Relaxed crystal structures

Hf2SiN4 (Fd-3m), relaxed in r2SCAN:
{"group": "Fd-3m", "origin": 2, "cell": {"a": 8.641}, "sites": [["Si", "8a", 0.125, 0.125, 0.125], ["Hf", "16d", 0.5, 0.5, 0.5], ["N", "32e", 0.247, 0.247, 0.247]]}

SrHfAsN (P4/nmm), relaxed in r2SCAN:
{"group": "P4/nmm", "origin": 2, "cell": {"a": 4.232, "c": 9.861}, "sites": [["Sr", "2c", 0.25, 0.25, 0.8529], ["Hf", "2c", 0.25, 0.25, 0.4363], ["As", "2c", 0.25, 0.25, 0.1774], ["N", "2b", 0.75, 0.25, 0.5]]}

SrHfN2 (R-3m), relaxed in r2SCAN:
{"group": "R-3m", "cell": {"a": 3.339, "c": 17.706}, "sites": [["Sr", "3a", 0, 0, 0], ["Hf", "3b", 0, 0, 0.5], ["N", "6c", 0, 0, 0.2328]]}

CaHfN2 (P63/mmc), relaxed in r2SCAN:
{"group": "P6_3/mmc", "cell": {"a": 3.264, "c": 11.243}, "sites": [["Hf", "2a", 0, 0, 0], ["Ca", "2d", "1/3", "2/3", 0.75], ["N", "4f", "1/3", "2/3", 0.1057]]}

CaHfN2 (P4/nmm), relaxed in r2SCAN:
{"group": "P4/nmm", "origin": 2, "cell": {"a": 3.931, "c": 8.136}, "sites": [["Ca", "2c", 0.25, 0.25, 0.8712], ["Hf", "2c", 0.25, 0.25, 0.4007], ["N", "2c", 0.25, 0.25, 0.1537], ["N", "2b", 0.75, 0.25, 0.5]]}

KHf2N3 (I4/mmm), relaxed in r2SCANh:
{"group": "I4/mmm", "cell": {"a": 4.091, "c": 10.933}, "sites": [["K", "2b", 0, 0, 0.5], ["Hf", "4e", 0, 0, 0.182], ["N", "2a", 0, 0, 0], ["N", "4d", 0, 0.5, 0.25]]}

RbHf2N3 (P-3m1), relaxed in r2SCAN:
{"group": "P-3m1", "cell": {"a": 3.27, "c": 9.357}, "sites": [["Rb", "1a", 0, 0, 0], ["Hf", "2d", "1/3", "2/3", 0.3487], ["N", "1b", 0, 0, 0.5], ["N", "2d", "1/3", "2/3", 0.7537]]}
